Relaxed structures: Au(111) on LaOBr(001) (matlockite structure)

The metal film is strained to fit the substrate, and the learned potential PET-MAD placed it. DFT then relaxed the substrate's upper half and the film's two nearest planes, with the rest of the film rigid.

The substrate's slab alone (20 Br, 20 La and 20 O atoms), relaxed in r2SCAN+rVV10:
60
Lattice="4.1434 4.1434 0 -12.4303 8.2869 0 0 0 34.5429" pbc="T T F"
Br -2.073 4.141 5.5
Br 2.07 4.141 5.5
Br -10.36 8.285 5.5
Br -6.217 8.285 5.5
Br -2.073 8.285 5.5
La -0.002 2.07 7.087
La -8.289 6.213 7.087
La -4.145 6.213 7.087
La -0.002 6.213 7.087
La -8.289 10.357 7.087
O -2.074 2.07 8.278
O 2.07 2.07 8.278
O -4.146 4.142 8.278
O -0.002 4.142 8.278
O 4.141 4.142 8.278
O -6.217 6.213 8.278
O -2.074 6.213 8.278
O -8.289 8.285 8.278
O -4.146 8.285 8.278
O -6.217 10.357 8.278
La -2.073 4.142 9.472
La 2.07 4.142 9.472
La -10.36 8.285 9.472
La -6.217 8.285 9.472
La -2.073 8.285 9.472
Br 0 2.072 10.97
Br -8.287 6.215 10.97
Br -4.143 6.215 10.97
Br 0 6.215 10.97
Br -8.287 10.359 10.97
Br -6.212 4.142 13.107
Br -2.071 4.144 13.107
Br 2.071 4.145 13.103
Br -10.357 8.286 13.1
Br -6.211 8.284 13.103
La 0.002 2.072 14.614
La -8.283 6.214 14.614
La -4.14 6.213 14.623
La 0.001 6.215 14.623
La -8.285 10.357 14.61
O -2.069 2.072 15.818
O -4.141 4.143 15.823
O 0.001 4.141 15.819
O -6.215 6.214 15.82
O -2.07 6.214 15.823
O -12.428 8.285 15.81
O -8.285 8.287 15.813
O -4.141 8.287 15.818
O -10.356 10.358 15.812
O -6.214 10.358 15.81
La -6.215 4.144 17.018
La -2.068 4.141 17.018
La 2.076 4.142 17.008
La -10.357 8.285 17.005
La -6.214 8.289 17.008
Br 0.005 2.061 18.576
Br -8.295 6.216 18.576
Br -4.14 6.218 18.575
Br 0.006 6.213 18.576
Br -8.279 10.363 18.574

The substrate's slab alone (20 Br, 20 La and 20 O atoms), relaxed in r2SCAN+rVV10:
60
Lattice="4.1434 4.1434 0 -12.4303 8.2869 0 0 0 34.5429" pbc="T T F"
Br -2.073 4.141 5.5
Br 2.07 4.141 5.5
Br -10.36 8.285 5.5
Br -6.217 8.285 5.5
Br -2.073 8.285 5.5
La -0.002 2.07 7.087
La -8.289 6.213 7.087
La -4.145 6.213 7.087
La -0.002 6.213 7.087
La -8.289 10.357 7.087
O -2.074 2.07 8.278
O 2.07 2.07 8.278
O -4.146 4.142 8.278
O -0.002 4.142 8.278
O 4.141 4.142 8.278
O -6.217 6.213 8.278
O -2.074 6.213 8.278
O -8.289 8.285 8.278
O -4.146 8.285 8.278
O -6.217 10.357 8.278
La -2.073 4.142 9.472
La 2.07 4.142 9.472
La -10.36 8.285 9.472
La -6.217 8.285 9.472
La -2.073 8.285 9.472
Br 0 2.072 10.97
Br -8.287 6.215 10.97
Br -4.143 6.215 10.97
Br 0 6.215 10.97
Br -8.287 10.359 10.97
Br -6.215 4.143 13.006
Br -2.072 4.143 13.006
Br 2.072 4.143 13.006
Br -10.359 8.287 13.006
Br -6.215 8.287 13.006
La -0.002 2.07 14.503
La -8.289 6.213 14.503
La -4.145 6.213 14.503
La -0.002 6.213 14.503
La -8.289 10.357 14.503
O -2.074 2.07 15.696
O 2.069 2.07 15.696
O -4.146 4.141 15.696
O -0.003 4.141 15.696
O 4.141 4.141 15.696
O -6.218 6.213 15.696
O -2.074 6.213 15.696
O -8.289 8.285 15.696
O -4.146 8.285 15.696
O -6.218 10.357 15.696
La -2.074 4.141 16.887
La 2.069 4.141 16.887
La -10.361 8.285 16.887
La -6.218 8.285 16.887
La -2.074 8.285 16.887
Br -0.002 2.07 18.474
Br -8.289 6.213 18.474
Br -4.146 6.213 18.474
Br -0.002 6.213 18.474
Br -8.289 10.356 18.474

The strained film alone (48 Au atoms), relaxed in r2SCAN+rVV10:
48
Lattice="4.1434 4.1434 0 -12.4303 8.2869 0 0 0 34.5429" pbc="T T F"
Au -0.096 1.265 20.575
Au -2.859 1.956 20.575
Au 1.975 3.337 20.575
Au -0.787 4.028 20.575
Au -3.549 4.718 20.575
Au -6.312 5.409 20.575
Au -9.074 6.099 20.575
Au -1.477 6.79 20.575
Au -4.24 7.48 20.575
Au -7.002 8.171 20.575
Au -9.764 8.862 20.575
Au -7.693 10.933 20.575
Au 0.376 2.868 23.015
Au -2.386 3.558 23.015
Au -5.149 4.249 23.015
Au 2.447 4.94 23.015
Au -0.315 5.63 23.015
Au -3.077 6.321 23.015
Au -5.839 7.011 23.015
Au -8.602 7.702 23.015
Au -11.364 8.392 23.015
Au -3.768 9.083 23.015
Au -6.53 9.774 23.015
Au -9.292 10.464 23.015
Au 1.53 1.717 25.373
Au -1.232 2.407 25.373
Au -3.994 3.098 25.373
Au 3.602 3.788 25.373
Au 0.84 4.479 25.373
Au -1.922 5.169 25.373
Au -4.685 5.86 25.373
Au -7.447 6.551 25.373
Au -10.209 7.241 25.373
Au -2.613 7.932 25.373
Au -5.375 8.622 25.373
Au -8.138 9.313 25.373
Au -0.081 1.256 27.74
Au -2.843 1.947 27.74
Au 1.991 3.328 27.74
Au -0.772 4.019 27.74
Au -3.534 4.709 27.74
Au -6.296 5.4 27.74
Au -9.058 6.09 27.74
Au -1.462 6.781 27.74
Au -4.224 7.471 27.74
Au -6.987 8.162 27.74
Au -9.749 8.853 27.74
Au -7.677 10.924 27.74
